Relaxed surfaces of ReGaSi (Fdd2)

Miller indices refer to the conventional cell with roughly a = 4.7 Å, b = 8.6 Å, c = 8.2 Å. A slab's termination, or an adsorbate's site, needn't be the most stable one. Unless it was free, the lattice is the bulk crystal's, which may come from another functional.

A (010) slab (8 Ga, 8 Re and 8 Si atoms), relaxed in r2SCAN+rVV10:
24
Lattice="4.6167 0 0 -2.3084 4.0373 0 0 0 29.7344" pbc="T T F"
Ga 1.2 0.668 7.058
Si 1.063 3.431 7.218
Re -1.094 2 7.39
Si 0.043 1.316 9.395
Ga 2.285 2.737 9.415
Re 2.287 0.002 9.472
Ga 3.467 0.726 11.596
Re 1.152 2.012 11.618
Si -1.163 3.379 11.603
Si 2.308 1.372 13.776
Ga -0.003 2.743 13.781
Re 2.304 4.032 13.783
Ga 1.151 0.725 15.953
Re 3.458 2.013 15.951
Si 1.154 3.391 15.958
Si -0.009 1.36 18.131
Ga 2.313 2.744 18.138
Re -0.002 4.031 18.116
Ga 3.44 0.718 20.32
Re 1.133 2.02 20.262
Si -1.111 3.335 20.339
Re -2.248 4.019 22.344
Si 2.217 1.412 22.516
Ga 0.045 2.687 22.676

A (111) slab (8 Ga, 8 Re and 8 Si atoms), relaxed in r2SCAN+rVV10 with the first 10 atoms held:
24
Lattice="4.6507 0 0 1.1458 4.7866 0 0 0 28.7819" pbc="T T F"
Si 1.225 3.959 11.81
Re 1.199 1.434 12.094
Re 3.524 3.408 13.004
Ga 3.584 0.863 13.332
Ga 1.259 2.837 14.242
Si 1.258 0.307 14.539
Si 3.584 2.281 15.449
Re 4.703 4.543 15.733
Re 1.232 1.73 16.643
Ga 2.439 3.972 16.972
Si 1.201 3.693 7.518
Si 2.946 0.794 7.918
Re 3.537 3.194 8.393
Re 4.671 0.292 9.533
Ga 1.308 2.456 9.631
Ga 3.56 4.553 10.563
Si 3.548 2.027 10.881
Ga 3.614 1.117 17.903
Si 4.741 3.354 18.22
Si 1.268 0.675 19.096
Re 2.42 2.882 19.313
Re 4.822 4.761 20.256
Ga 4.572 2.298 20.825
Ga 2.529 4.674 21.461

A (113) slab (10 Ga, 10 Re and 10 Si atoms), relaxed in r2SCAN+rVV10 with the first 12 atoms held:
30
Lattice="4.9219 0 0 1.674 7.3286 0 0 0 24.1141" pbc="T T F"
Ga 1.674 1.376 10.115
Si 5.513 3.826 10.104
Re 4.431 6.293 10.068
Ga 4.135 0.264 11.8
Si 3.052 2.714 11.788
Re 1.97 5.18 11.753
Re 0.591 2.367 12.314
Si 3.348 7.229 12.35
Ga 4.431 4.779 12.362
Re 3.052 1.255 13.999
Ga 1.97 3.666 14.046
Si 5.809 6.117 14.035
Ga 0.304 0.741 7.161
Si 4.076 3.283 7.369
Ga 5.57 5.311 7.496
Re 3.093 5.736 7.554
Si 2.692 0.517 7.817
Re 1.637 2.888 7.914
Re 4.128 1.742 9.53
Si 1.929 6.614 9.501
Ga 3.063 4.177 9.603
Ga 0.619 0.885 14.608
Si 4.402 3.306 14.589
Re 3.357 5.792 14.553
Re 5.817 4.627 16.18
Si 1.974 2.345 16.394
Ga 4.576 7.1 16.48
Re 4.438 1.837 16.631
Si 2.051 6.752 16.733
Ga 3.403 4.359 17.042

A (110) slab (12 Ga, 12 Re and 12 Si atoms), relaxed in r2SCAN+rVV10:
36
Lattice="4.9219 0 0 0 8.0747 0 0 0 24.7137" pbc="T T F"
Si 2.416 0.347 6.97
Ga 0.025 5.415 7.041
Ga 2.426 3.514 7.098
Si 0.198 2.418 7.203
Re 4.899 8.038 7.328
Re 2.509 6.057 7.466
Ga 3.763 1.32 9.172
Si 1.359 4.726 9.24
Re 3.859 3.99 9.261
Si 3.885 6.76 9.325
Ga 1.416 7.417 9.32
Re 1.342 2.067 9.398
Si 0.277 0.729 11.307
Si 2.757 2.701 11.348
Ga 0.286 3.365 11.345
Ga 2.765 5.342 11.307
Re 0.297 6.097 11.326
Re 2.76 0.055 11.358
Ga 1.666 1.305 13.407
Re 4.133 2.06 13.388
Re 1.67 4.092 13.356
Si 4.153 4.767 13.406
Si 1.674 6.738 13.365
Ga 4.145 7.402 13.368
Re 3.088 6.104 15.316
Si 0.545 2.723 15.389
Ga 3.015 3.379 15.393
Si 3.071 0.689 15.473
Ga 0.668 5.358 15.542
Re 0.572 8.027 15.453
Re 1.922 2.02 17.247
Re 4.454 4.001 17.386
Si 4.233 6.456 17.511
Ga 2.004 7.552 17.616
Ga 4.405 1.377 17.673
Si 2.014 4.384 17.743
